Relaxed surfaces of Au2AsSbTe2 (Cc)

Miller indices refer to the conventional cell with roughly a = 11.8 Å, b = 4.5 Å, c = 12.3 Å, beta = 105.4°. A slab's termination, or an adsorbate's site, needn't be the most stable one. Unless it was free, the lattice is the bulk crystal's, which may come from another functional.

A (110) slab (6 As, 12 Au, 6 Sb and 12 Te atoms), relaxed in r2SCAN+rVV10 with the first 12 atoms held:
36
Lattice="6.3176 0 0 -2.9782 11.8366 0 0 0 25.5356" pbc="T T F"
Au 1.051 10.069 11.328
Te 0.79 7.356 11.41
Sb 4.492 0.846 11.6
As 4.109 4.514 12.185
Te 1.859 1.332 12.504
Au 4.547 7.001 12.501
Te -1.773 9.678 13.017
Au 1.827 3.971 13.19
Sb 2.185 6.558 13.734
As 2.053 10.289 13.665
Au 5.408 0.925 14.14
Te -0.74 3.645 14.208
Te 2.199 7.462 6.978
Sb -0.194 0.813 7.573
Au 2.691 9.985 7.621
As -0.666 4.836 7.881
Te 3.527 1.579 8.286
Au -0.224 7.284 8.315
Te -0.146 9.964 8.847
Au 3.441 4.199 8.906
Sb 3.668 6.809 9.326
As -2.53 10.657 9.781
Te 0.868 3.999 9.881
Au 0.755 1.308 10.01
Au -0.627 9.705 15.473
Sb 2.803 0.476 15.557
Te -0.813 7.004 15.78
As 2.643 4.24 16.541
Te 0.277 1.021 16.672
Au 2.951 6.743 16.8
Te 2.844 9.407 17.162
Au 0.318 3.668 17.369
As 0.408 10.152 17.733
Au 3.819 0.787 18.024
Sb 0.677 6.22 18.049
Te 4.142 3.389 18.556

A (110) slab (12 As, 24 Au, 12 Sb and 24 Te atoms), relaxed in r2SCAN+rVV10 with the first 30 atoms held:
72
Lattice="12.2055 0 0 3.0831 12.2532 0 0 0 26.8433" pbc="T T F"
Au 11.049 2.65 11.328
Au 12.591 8.777 11.328
Te 8.482 3.566 11.41
Te 10.024 9.693 11.41
Sb 1.266 1.564 11.6
Sb 2.807 7.691 11.6
As 4.916 1.04 12.185
As 6.458 7.167 12.185
Au 7.221 0.009 12.501
Te 2.38 3.999 12.504
Au 8.763 6.136 12.501
Te 3.921 10.125 12.504
Te 11.359 5.485 13.017
Te 12.901 11.611 13.017
Au 4.947 3.386 13.19
Au 6.488 9.513 13.19
As 11.019 1.625 13.665
Sb 7.369 2.407 13.734
As 12.561 7.751 13.665
Sb 8.91 8.534 13.734
Au 1.119 0.657 14.14
Au 2.66 6.783 14.14
Te 5.257 5.955 14.208
Te 6.798 12.082 14.208
Au 11.049 4.305 15.516
Au 12.591 10.431 15.516
Te 8.482 5.221 15.598
Te 10.024 11.347 15.598
Sb 1.266 3.219 15.788
Sb 2.807 9.346 15.788
Te 8.262 2.167 7.001
Te 9.907 8.213 7.115
Sb 2.279 6.073 7.627
Sb 3.919 12.226 7.598
Au 10.58 1.085 7.671
As 6.419 5.569 7.906
As 7.944 11.653 7.878
Au 8.696 4.562 8.323
Au 10.2 10.651 8.333
Te 2.218 2.283 8.39
Te 3.705 8.385 8.407
Te 12.762 9.892 8.836
Au 4.794 1.699 8.921
Te 11.288 3.89 8.851
Au 6.313 7.856 8.946
Sb 7.275 0.863 9.324
Sb 8.815 7.02 9.337
As 12.61 6.134 9.481
As 14.03 12.027 9.772
Te 5.242 4.264 9.884
Te 6.758 10.403 9.891
Au 2.676 5.058 10.044
Au 4.175 11.154 10.01
As 4.861 2.557 16.547
As 6.442 8.691 16.507
Au 7.211 1.656 16.715
Te 2.388 5.621 16.722
Au 8.777 7.753 16.744
Te 3.93 11.736 16.735
Te 9.878 1.273 17.005
Te 11.299 7.059 17.291
Au 4.938 4.954 17.38
Au 6.496 11.072 17.383
As 12.755 9.162 17.806
As 11.232 3.371 17.886
Sb 7.356 4.022 17.931
Sb 8.927 10.138 17.93
Au 1.27 2.223 18.238
Au 2.861 8.275 18.243
Au 12.48 11.468 18.471
Te 3.759 1.284 18.612
Te 5.354 7.423 18.586

A (111) slab (6 As, 12 Au, 6 Sb and 12 Te atoms), relaxed in r2SCAN+rVV10 with the first 15 atoms held:
36
Lattice="6.3176 0 0 -1.3736 12.9369 0 0 0 26.462" pbc="T T F"
As 1.001 6.589 10.972
Te 3.999 9.529 11.158
Au 2.3 2.56 11.659
Au 5.036 5.75 11.747
Au 4.261 12.122 11.958
Au 1.439 8.84 12.075
Te 2.469 5.112 12.604
Sb 6.096 1.57 13.062
Sb 5.394 8.022 13.098
Te 1.436 11.205 13.43
Te 3.464 1.737 14.075
As -1.055 11.574 14.241
As 5.714 4.851 14.803
Te 2.394 7.791 14.989
Au 0.695 0.823 15.49
Te -0.933 11.082 7.071
As 2.12 8.294 7.296
Au -0.189 7.586 8.222
Au 2.948 10.534 8.226
Au 0.913 0.39 8.432
Te 3.685 6.615 8.546
Sb 1.354 2.933 9.215
Sb 0.568 9.939 9.225
Te 3.045 12.893 9.614
Te 5.128 3.42 10.304
As 2.019 0.272 10.694
Au 3.418 4.033 15.534
Au 2.509 10.382 15.787
Au -0.148 7.098 15.877
Te 0.893 3.398 16.486
Sb 3.028 12.83 16.693
Sb 3.847 6.273 16.894
Te -0.191 9.412 17.278
As 3.707 10.148 17.998
Au -1.034 12.139 17.993
Te 2.38 0.738 18.412
